Relaxed surfaces of LiTaTe2 (P63/mmc)

Miller indices refer to the conventional cell with roughly a = 3.7 Å, c = 14.7 Å. A slab's termination, or an adsorbate's site, needn't be the most stable one. Unless it was free, the lattice is the bulk crystal's, which may come from another functional.

A (0001) slab (4 Li, 4 Ta and 8 Te atoms), relaxed in r2SCAN+rVV10:
16
Lattice="3.7511 0 0 0 6.497 0 0 0 29.5943" pbc="T T F"
Li 0 0.007 7.944
Te 0 2.214 9.315
Te 1.876 5.369 9.376
Ta 0 0.05 11.111
Ta 1.876 3.197 11.123
Te 0 2.168 12.921
Te 1.876 5.411 12.866
Li 1.876 3.286 14.826
Li 0 6.459 14.769
Te 1.876 1.081 16.673
Te 0 4.335 16.728
Ta 0 0.051 18.471
Ta 1.876 3.198 18.483
Te 0 4.377 20.218
Te 1.876 1.034 20.279
Li 1.876 3.242 21.65

A (0001) slab (2 Li, 2 Ta and 4 Te atoms), relaxed in r2SCAN+rVV10 with the first 4 atoms held:
8
Lattice="3.7511 0 0 -1.8755 3.2485 0 0 0 27.6939" pbc="T T F"
Te 1.876 1.083 10.996
Li 0 0 12.897
Te 0 2.166 14.797
Ta 0 0 16.57
Te 1.876 1.083 7.447
Ta 0 0 9.219
Te 0 2.166 18.358
Li 0 0 20.079

A (10-12) slab (8 Li, 8 Ta and 16 Te atoms), relaxed in r2SCAN+rVV10 with the first 12 atoms held:
32
Lattice="3.7511 0 0 0 16.0666 0 0 0 26.7843" pbc="T T F"
Te 0 7.582 11.685
Li 1.876 5.406 11.907
Li 0 13.439 11.907
Te 0 3.23 12.128
Te 0 10.825 13.119
Ta 0 0.733 13.392
Ta 1.876 8.766 13.392
Te 1.876 14.74 13.665
Te 1.876 6.268 14.656
Li 0 4.092 14.878
Li 1.876 12.126 14.878
Te 1.876 1.916 15.1
Te 1.876 1.598 7.9
Te 1.876 9.264 8.543
Li 0 7.293 8.849
Li 1.876 14.906 8.913
Te 1.876 5.249 8.964
Ta 0 3.2 9.227
Te 1.876 12.281 10.135
Ta 0 10.149 10.425
Te 0 15.721 10.738
Ta 1.876 1.671 10.753
Ta 0 7.827 16.031
Te 1.876 9.844 16.046
Ta 1.876 15.416 16.359
Te 0 13.284 16.65
Ta 1.876 6.299 17.557
Te 0 4.249 17.821
Li 1.876 2.205 17.936
Li 0 10.659 17.871
Te 0 0.234 18.241
Te 0 7.9 18.884

A (10-11) slab (16 Li, 16 Ta and 32 Te atoms), relaxed in r2SCAN+rVV10 with the first 26 atoms held:
64
Lattice="7.5021 0 0 1.8755 15.0491 0 0 0 27.5877" pbc="T T F"
Te 3.751 8.562 11.561
Te 7.502 8.562 11.561
Te 3.751 0.921 12.089
Te 7.502 0.921 12.089
Li 1.876 6.473 12.208
Li 5.627 6.473 12.208
Te 3.751 12.025 12.326
Te 7.502 12.025 12.326
Te 3.751 4.383 12.855
Te 7.502 4.383 12.855
Ta 1.876 10.06 13.001
Ta 5.627 10.06 13.001
Li 1.876 13.647 13.794
Li 5.627 13.647 13.794
Ta 3.751 2.185 14.587
Ta 7.502 2.185 14.587
Te 1.876 7.861 14.733
Te 5.627 7.861 14.733
Te 1.876 0.219 15.261
Te 5.627 0.219 15.261
Li 3.751 5.771 15.38
Li 7.502 5.771 15.38
Te 1.876 11.324 15.498
Te 5.627 11.324 15.498
Te 1.876 3.682 16.027
Te 5.627 3.682 16.027
Li 1.907 14.751 7.433
Te 5.42 1.383 7.517
Te 5.603 9.269 8.281
Te 1.861 9.371 8.259
Te 1.783 1.286 8.839
Li 3.626 7.416 9.007
Li 7.593 7.419 9.004
Te 5.623 12.697 9.012
Ta 7.075 2.943 9.082
Te 1.809 12.699 9.12
Te 1.845 4.773 9.294
Ta 4.046 2.867 9.421
Te 5.605 5.162 9.586
Ta 7.444 10.732 9.85
Ta 3.764 10.752 9.842
Li 7.398 14.724 10.048
Li 3.763 14.129 10.505
Ta 1.779 2.852 11.389
Ta 5.724 2.929 11.472
Ta 7.405 9.316 16.115
Ta 3.847 9.393 16.198
Li 3.739 13.164 17.082
Li 7.606 12.569 17.54
Ta 1.863 1.492 17.745
Ta 5.685 1.512 17.738
Te 7.524 7.082 18.002
Ta 1.581 9.377 18.167
Te 3.782 7.471 18.293
Ta 6.054 9.301 18.506
Te 5.693 14.595 18.467
Li 2.001 4.828 18.581
Li 5.536 4.825 18.583
Te 1.879 14.597 18.576
Te 3.843 10.958 18.749
Te 3.765 2.873 19.329
Te 7.526 2.976 19.307
Te 7.709 10.862 20.071
Li 5.595 12.543 20.155
